Relaxed structures: F-43m InP(100) on P212121 BaGeO3(001)

6 cells of InP(100) on 4 of BaGeO3(001), with [010] along [010]; the film is strained by +4.1% and −3.2% in the plane and −0.3% along its normal. The learned potential PET-MAD placed the film on the substrate, for up to three pairs of terminations. DFT then relaxed up to 6 Å on each side of the interface, with the rest of the substrate held and the rest of the film rigid, and the same atoms of each slab alone.

The strained slab of F-43m InP(100) alone (48 In and 48 P atoms), relaxed in r2SCAN+rVV10:
96
Lattice="0 5.7 0 -18.3749 0 0 0 0 34.56" pbc="T T F"
In -13.628 4.161 6.655
In -7.502 4.159 6.653
In -1.378 4.16 6.653
P -18.043 0.111 6.909
P -11.917 0.111 6.911
P -5.792 0.109 6.908
P -15.339 2.511 6.91
P -9.213 2.509 6.908
P -3.089 2.51 6.908
In -16.692 4.16 8.431
In -10.565 4.159 8.43
In -4.441 4.159 8.43
In -13.629 1.31 8.502
In -7.503 1.308 8.501
In -1.379 1.309 8.501
P -18.213 2.747 9.948
P -12.087 2.747 9.948
P -5.963 2.746 9.948
P -15.168 5.568 9.949
P -9.043 5.568 9.948
P -2.918 5.568 9.948
In -16.692 1.306 11.413
In -10.567 1.306 11.413
In -4.442 1.306 11.413
In -13.629 4.156 11.413
In -7.504 4.156 11.413
In -1.379 4.156 11.413
P -15.16 2.731 12.88
P -9.036 2.731 12.88
P -2.91 2.731 12.88
P -18.223 5.581 12.88
P -12.098 5.581 12.88
P -5.973 5.581 12.88
In -13.629 1.306 14.346
In -7.504 1.306 14.346
In -1.379 1.306 14.346
In -16.692 4.156 14.346
In -10.567 4.156 14.346
In -4.442 4.156 14.346
P -18.223 2.731 15.813
P -12.098 2.731 15.813
P -5.973 2.731 15.813
P -15.16 5.581 15.813
P -9.036 5.581 15.813
P -2.91 5.581 15.813
In -16.692 1.306 17.28
In -10.567 1.306 17.28
In -4.442 1.306 17.28
In -13.629 4.156 17.28
In -7.504 4.156 17.28
In -1.379 4.156 17.28
P -15.16 2.731 18.747
P -9.036 2.731 18.747
P -2.91 2.731 18.747
P -18.223 5.581 18.747
P -12.098 5.581 18.747
P -5.973 5.581 18.747
In -13.629 1.306 20.213
In -7.504 1.306 20.213
In -1.379 1.306 20.213
In -16.692 4.156 20.213
In -10.567 4.156 20.213
In -4.442 4.156 20.213
P -18.223 2.731 21.68
P -12.098 2.731 21.68
P -5.973 2.731 21.68
P -15.16 5.581 21.68
P -9.036 5.581 21.68
P -2.91 5.581 21.68
In -16.692 1.306 23.147
In -10.567 1.306 23.147
In -4.442 1.306 23.147
In -13.629 4.156 23.147
In -7.504 4.156 23.147
In -1.379 4.156 23.147
P -15.156 2.716 24.603
P -9.031 2.716 24.603
P -2.906 2.716 24.603
P -18.234 5.601 24.606
P -12.109 5.601 24.606
P -5.984 5.601 24.606
In -16.69 4.161 26.048
In -10.565 4.161 26.048
In -4.441 4.161 26.048
In -13.634 1.313 26.123
In -7.51 1.313 26.123
In -1.385 1.313 26.123
P -12.287 2.968 27.632
P -6.162 2.968 27.632
P -0.037 2.968 27.632
P -14.981 5.359 27.636
P -8.856 5.359 27.636
P -2.731 5.359 27.636
In -16.7 1.31 27.844
In -10.575 1.31 27.844
In -4.45 1.31 27.844

The interface (24 Ba, 24 Ge, 48 In, 72 O and 48 P atoms), relaxed in r2SCAN+rVV10:
216
Lattice="0 5.7 0 -18.3749 0 0 0 0 56" pbc="T T F"
O -17.296 5.239 6.724
O -12.703 5.239 6.724
O -8.109 5.239 6.724
O -3.515 5.239 6.724
Ba -15.072 1.008 7.127
Ba -10.478 1.008 7.127
Ba -5.884 1.008 7.127
Ba -1.291 1.008 7.127
O -17.3 2.298 7.655
O -12.706 2.298 7.655
O -8.113 2.298 7.655
O -3.519 2.298 7.655
Ge -17.59 3.985 7.838
Ge -12.997 3.985 7.838
Ge -8.403 3.985 7.838
Ge -3.809 3.985 7.838
O -14.794 4.011 8.178
O -10.2 4.011 8.178
O -5.606 4.011 8.178
O -1.013 4.011 8.178
O -17.093 4.425 9.539
O -12.5 4.425 9.539
O -7.906 4.425 9.539
O -3.312 4.425 9.539
Ge -15.316 4.561 9.807
Ge -10.722 4.561 9.807
Ge -6.128 4.561 9.807
Ge -1.535 4.561 9.807
O -15.021 0.567 9.891
O -10.428 0.567 9.891
O -5.834 0.567 9.891
O -1.24 0.567 9.891
Ba -17.378 1.796 10.611
Ba -12.784 1.796 10.611
Ba -8.19 1.796 10.611
Ba -3.597 1.796 10.611
O -14.97 3.496 11.111
O -10.376 3.496 11.111
O -5.782 3.496 11.111
O -1.189 3.496 11.111
O -17.205 0.644 12.985
O -12.611 0.644 12.985
O -8.018 0.644 12.985
O -3.424 0.644 12.985
Ba -14.821 4.665 13.462
Ba -10.227 4.665 13.462
Ba -5.633 4.665 13.462
Ba -1.04 4.665 13.462
O -17.179 3.449 14.116
O -12.585 3.449 14.116
O -7.992 3.449 14.116
O -3.398 3.449 14.116
Ge -16.887 1.754 14.265
Ge -12.293 1.754 14.265
Ge -7.7 1.754 14.265
Ge -3.106 1.754 14.265
O -15.103 1.648 14.582
O -10.509 1.648 14.582
O -5.915 1.648 14.582
O -1.322 1.648 14.582
O -17.4 1.202 15.907
O -12.806 1.202 15.907
O -8.212 1.202 15.907
O -3.618 1.202 15.907
Ge -14.59 1.097 16.224
Ge -9.997 1.097 16.224
Ge -5.403 1.097 16.224
Ge -0.809 1.097 16.224
O -14.882 5.101 16.373
O -10.289 5.101 16.373
O -5.695 5.101 16.373
O -1.101 5.101 16.373
Ba -17.118 3.885 17.028
Ba -12.524 3.885 17.028
Ba -7.93 3.885 17.028
Ba -3.337 3.885 17.028
O -14.908 2.206 17.504
O -10.315 2.206 17.504
O -5.721 2.206 17.504
O -1.127 2.206 17.504
O -17.333 5.064 19.343
O -12.547 4.986 19.409
O -3.62 5.005 19.392
O -8.02 4.951 19.522
Ba -15.121 1.012 19.856
Ba -10.464 1.014 19.852
Ba -5.854 1.02 19.863
Ba -1.272 1.003 19.865
O -17.357 2.235 20.347
O -12.707 2.201 20.535
O -3.52 2.232 20.609
Ge -17.661 3.911 20.581
O -8.087 2.164 20.673
Ge -13.015 3.893 20.652
Ge -3.803 3.931 20.721
Ge -8.327 3.861 20.814
O -14.783 4.049 20.87
O -1.06 4.053 20.912
O -10.105 3.952 21.141
O -5.578 3.981 21.165
O -17.124 4.373 22.217
O -12.493 4.421 22.319
O -3.294 4.58 22.304
O -7.813 4.36 22.502
O -15.057 0.502 22.619
O -10.453 0.659 22.644
Ge -15.354 4.508 22.558
Ge -1.48 4.51 22.632
Ge -10.764 4.674 22.622
O -5.892 0.737 22.699
Ge -6.068 4.732 22.696
O -1.152 0.487 22.805
Ba -12.958 1.726 23.39
Ba -3.41 1.709 23.387
Ba -8.287 1.693 23.54
Ba -17.337 1.793 23.552
O -14.94 3.247 23.626
O -1.289 3.203 23.698
O -10.382 3.677 24.039
O -5.527 3.919 24.2
P -4.782 4.989 25.347
P -9.668 4.52 25.423
P -16.927 4.613 25.402
In -11.933 0.107 26.45
In -6.685 0.526 26.802
In -8.825 2.73 27.049
In -15.516 3.534 27.1
In -3.668 3.546 27.136
In -18.149 5.648 27.214
P -10.66 1.495 28.332
P -4.677 1.562 28.284
P -13.561 4.526 28.304
P -16.784 1.695 28.45
P -1.663 4.49 28.417
P -7.609 4.481 28.453
In -15.191 0.161 29.845
In -12.156 2.984 29.799
In -9.176 0.171 29.88
In -3.113 0.297 29.895
In -6.109 3.054 29.883
In -0.008 3.053 29.897
P -13.753 1.621 31.338
P -7.628 1.621 31.338
P -1.503 1.621 31.338
P -16.816 4.471 31.338
P -10.691 4.471 31.338
P -4.566 4.471 31.338
In -18.347 0.196 32.805
In -12.222 0.196 32.805
In -6.097 0.196 32.805
In -15.285 3.046 32.805
In -9.16 3.046 32.805
In -3.035 3.046 32.805
P -16.816 1.621 34.272
P -10.691 1.621 34.272
P -4.566 1.621 34.272
P -13.753 4.471 34.272
P -7.628 4.471 34.272
P -1.503 4.471 34.272
In -15.285 0.196 35.738
In -9.16 0.196 35.738
In -3.035 0.196 35.738
In -18.347 3.046 35.738
In -12.222 3.046 35.738
In -6.097 3.046 35.738
P -13.753 1.621 37.205
P -7.628 1.621 37.205
P -1.503 1.621 37.205
P -16.816 4.471 37.205
P -10.691 4.471 37.205
P -4.566 4.471 37.205
In -18.347 0.196 38.672
In -12.222 0.196 38.672
In -6.097 0.196 38.672
In -15.285 3.046 38.672
In -9.16 3.046 38.672
In -3.035 3.046 38.672
P -16.816 1.621 40.138
P -10.691 1.621 40.138
P -4.566 1.621 40.138
P -13.753 4.471 40.138
P -7.628 4.471 40.138
P -1.503 4.471 40.138
In -15.285 0.196 41.605
In -9.16 0.196 41.605
In -3.035 0.196 41.605
In -18.347 3.046 41.605
In -12.222 3.046 41.605
In -6.097 3.046 41.605
P -13.753 1.621 43.072
P -7.628 1.621 43.072
P -1.503 1.621 43.072
P -16.816 4.471 43.072
P -10.691 4.471 43.072
P -4.566 4.471 43.072
In -18.322 0.187 44.537
In -12.197 0.187 44.537
In -6.072 0.187 44.537
In -15.307 3.058 44.532
In -9.182 3.058 44.532
In -3.057 3.058 44.532
P -13.762 4.478 45.995
P -7.638 4.478 45.995
P -1.512 4.478 45.995
P -16.816 1.628 46.059
P -10.691 1.628 46.059
P -4.566 1.628 46.059
In -14.946 0.54 47.425
In -8.821 0.54 47.425
In -2.696 0.54 47.425
In -12.576 2.72 47.418
In -6.45 2.72 47.418
In -0.326 2.72 47.418
P -13.722 1.594 49.244
P -7.597 1.594 49.244
P -1.472 1.594 49.244

The strained slab of F-43m InP(100) alone (48 In and 48 P atoms), relaxed in r2SCAN+rVV10:
96
Lattice="0 5.7 0 -18.3749 0 0 0 0 38.4" pbc="T T F"
P -16.915 4.431 7.175
P -9.726 4.694 7.388
P -4.935 0.428 8.399
In -7.647 0.41 8.498
In -8.901 2.872 8.971
In -15.58 3.478 8.968
In -11.431 5.441 9.047
In -17.934 5.699 8.969
In -3.796 3.994 9.321
P -4.561 1.683 10.202
P -13.609 4.531 10.228
P -1.508 4.634 10.319
P -16.762 1.72 10.438
P -10.7 1.699 10.448
P -7.706 4.505 10.541
In -15.198 0.232 11.833
In -0.023 3.125 11.848
In -9.187 0.262 11.921
In -3.021 0.334 11.864
In -12.239 3.093 11.872
In -6.146 3.077 11.853
P -13.754 1.679 13.337
P -7.629 1.679 13.337
P -1.504 1.679 13.337
P -16.816 4.529 13.337
P -10.691 4.529 13.337
P -4.566 4.529 13.337
In -18.348 0.255 14.803
In -12.223 0.255 14.803
In -6.098 0.255 14.803
In -15.285 3.104 14.803
In -9.16 3.104 14.803
In -3.035 3.104 14.803
P -16.816 1.679 16.27
P -10.691 1.679 16.27
P -4.566 1.679 16.27
P -13.754 4.529 16.27
P -7.629 4.529 16.27
P -1.504 4.529 16.27
In -15.285 0.255 17.737
In -9.16 0.255 17.737
In -3.035 0.255 17.737
In -18.348 3.104 17.737
In -12.223 3.104 17.737
In -6.098 3.104 17.737
P -13.754 1.679 19.203
P -7.629 1.679 19.203
P -1.504 1.679 19.203
P -16.816 4.529 19.203
P -10.691 4.529 19.203
P -4.566 4.529 19.203
In -18.348 0.255 20.67
In -12.223 0.255 20.67
In -6.098 0.255 20.67
In -15.285 3.104 20.67
In -9.16 3.104 20.67
In -3.035 3.104 20.67
P -16.816 1.679 22.137
P -10.691 1.679 22.137
P -4.566 1.679 22.137
P -13.754 4.529 22.137
P -7.629 4.529 22.137
P -1.504 4.529 22.137
In -15.285 0.255 23.604
In -9.16 0.255 23.604
In -3.035 0.255 23.604
In -18.348 3.104 23.604
In -12.223 3.104 23.604
In -6.098 3.104 23.604
P -13.754 1.679 25.07
P -7.629 1.679 25.07
P -1.504 1.679 25.07
P -16.816 4.529 25.07
P -10.691 4.529 25.07
P -4.566 4.529 25.07
In -18.322 0.246 26.536
In -12.197 0.246 26.536
In -6.072 0.246 26.536
In -15.308 3.117 26.531
In -9.183 3.117 26.531
In -3.058 3.117 26.531
P -13.763 4.537 27.994
P -7.638 4.537 27.994
P -1.513 4.537 27.994
P -16.816 1.687 28.058
P -10.691 1.687 28.058
P -4.566 1.687 28.058
In -14.947 0.599 29.423
In -8.822 0.599 29.423
In -2.697 0.599 29.423
In -12.576 2.779 29.417
In -6.451 2.779 29.417
In -0.326 2.779 29.417
P -13.723 1.653 31.242
P -7.598 1.653 31.242
P -1.473 1.653 31.242
